Relaxed structures: InAs0.3125P0.6875/Hg0.3125Zn0.6875Te on InAs(110)

Each layer is strained to the substrate's lattice, and an alloy is one quasirandom cell.

Bulk Hg0.3125Zn0.6875Te, strained in its (110) plane (5 Hg, 16 Te and 11 Zn atoms), relaxed in r2SCAN+rVV10:
32
Lattice="8.6069 0 0 0 12.172 0 0 0 8.9685" pbc="T T T"
Te 2.153 10.53 1.007
Hg 8.55 0.031 1.141
Hg 4.35 0.064 1.149
Te 6.436 4.547 1.11
Zn 4.336 6.112 1.112
Zn 8.567 6.103 1.117
Te 6.445 10.393 1.124
Te 2.162 4.666 1.227
Te 8.604 1.7 3.363
Zn 2.179 3.144 3.371
Zn 6.425 3.151 3.373
Te 4.416 7.465 3.362
Te 8.505 7.487 3.37
Hg 2.169 9.104 3.396
Zn 6.45 9.067 3.381
Te 4.304 1.593 3.482
Te 2.154 4.69 5.49
Zn 4.343 0.006 5.603
Hg 8.551 0.019 5.587
Te 6.453 4.568 5.615
Zn 4.34 6.108 5.607
Zn 8.57 6.108 5.606
Te 6.35 10.49 5.593
Te 2.244 10.627 5.728
Te 4.427 1.519 7.74
Te 8.508 1.63 7.848
Hg 2.2 3.181 7.833
Zn 6.433 3.158 7.837
Te 0 7.537 7.834
Te 4.301 7.52 7.84
Zn 2.16 9.044 7.828
Zn 6.446 9.043 7.822

A superlattice of the two layers (10 As, 10 Hg, 32 In, 22 P, 32 Te and 22 Zn atoms), relaxed in r2SCAN:
128
Lattice="8.6069 0 0 0 12.172 0 0 0 34.5088" pbc="T T T"
As 6.449 4.525 0.922
P 2.151 10.581 0.966
P 6.45 10.555 0.965
As 2.155 4.638 1.121
In 4.342 6.061 1.112
In 8.565 6.073 1.143
In 4.308 11.991 1.122
In 8.596 11.967 1.084
In 6.41 2.948 3.031
As 0.003 1.462 3.118
P 4.296 1.454 3.106
In 2.193 2.971 3.145
In 2.104 9.142 3.084
In 6.5 9.141 3.11
P 8.604 7.647 3.155
As 4.304 7.667 3.167
As 6.454 4.54 5.143
P 2.147 4.536 5.198
In 4.258 6.034 5.243
In 0.04 6.064 5.199
P 2.149 10.639 5.18
P 6.453 10.648 5.193
In -0.001 12.082 5.241
In 4.299 12.106 5.19
P 4.292 1.48 7.242
In 6.456 2.921 7.219
In 2.144 2.955 7.221
P 0.002 7.626 7.249
In 2.154 9.091 7.234
In 6.447 9.083 7.237
P 0.005 1.485 7.25
P 4.295 7.627 7.253
As 2.146 4.56 9.316
As 6.454 4.552 9.293
In 4.302 6.096 9.305
In 8.602 6.122 9.338
P 2.149 10.646 9.285
P 6.451 10.64 9.3
In -0.001 12.088 9.271
In 4.296 12.114 9.307
P 4.291 1.448 11.398
As 0.004 1.459 11.403
In 6.405 2.944 11.378
In 2.193 2.98 11.422
P 0.004 7.656 11.407
As 4.293 7.66 11.423
In 2.107 9.162 11.374
In 6.494 9.152 11.401
P 2.148 4.593 13.429
As 6.453 4.615 13.416
In 0.045 6.101 13.469
In 4.253 6.073 13.536
P 2.149 10.612 13.498
P 6.452 10.617 13.523
In 0 12.058 13.524
In 4.298 12.082 13.478
P 0.002 1.58 15.432
P 4.298 1.579 15.427
In 2.146 2.988 15.405
In 6.458 2.954 15.423
In 6.453 8.941 15.48
In 2.15 8.955 15.47
P 0.005 7.526 15.603
P 4.295 7.537 15.627
Hg 8.564 0.232 17.498
Hg 4.334 0.275 17.527
Zn 4.324 6.188 17.54
Zn 8.586 6.19 17.542
Te 2.16 4.633 17.731
Te 2.154 10.642 17.714
Te 6.446 4.591 17.753
Te 6.444 10.555 17.816
Te 0.004 1.711 19.899
Zn 2.19 3.152 19.942
Te 4.418 7.446 19.892
Te 8.508 7.48 19.899
Te 4.311 1.598 20.039
Zn 6.432 3.157 20.005
Hg 2.175 9.083 20.035
Zn 6.448 9.069 19.982
Te 2.154 4.714 22.049
Hg 8.545 0.028 22.11
Zn 4.343 0.022 22.168
Te 6.458 4.599 22.216
Zn 4.34 6.128 22.168
Zn 8.573 6.137 22.165
Te 6.347 10.498 22.185
Te 2.243 10.649 22.33
Te 4.436 1.538 24.31
Te 8.516 1.631 24.395
Hg 2.203 3.189 24.388
Zn 6.451 3.169 24.419
Te 4.301 7.545 24.407
Te 0.003 7.563 24.403
Zn 2.16 9.07 24.428
Zn 6.448 9.066 24.419
Zn 4.335 6.123 26.638
Zn 8.574 6.116 26.648
Te 2.157 10.548 26.585
Hg 4.345 0.097 26.698
Hg 8.553 0.054 26.674
Te 6.441 4.569 26.653
Te 6.442 10.421 26.684
Te 2.164 4.679 26.757
Te 0.002 1.744 28.888
Zn 2.188 3.18 28.92
Zn 6.433 3.196 28.929
Te 4.418 7.47 28.895
Te 8.506 7.496 28.908
Zn 6.449 9.078 28.933
Te 4.313 1.637 29.029
Hg 2.171 9.11 28.977
Zn 4.339 0.028 31.128
Hg 8.546 0.041 31.074
Te 2.154 4.683 31.075
Zn 4.337 6.119 31.14
Zn 8.575 6.124 31.146
Te 6.347 10.523 31.13
Te 6.456 4.571 31.196
Te 2.242 10.663 31.288
Te 4.413 1.483 33.321
Te 0 7.705 33.299
Te 4.3 7.682 33.291
Te 8.533 1.578 33.411
Zn 6.45 3.157 33.438
Hg 2.208 3.242 33.487
Zn 2.162 9.256 33.546
Zn 6.443 9.261 33.509
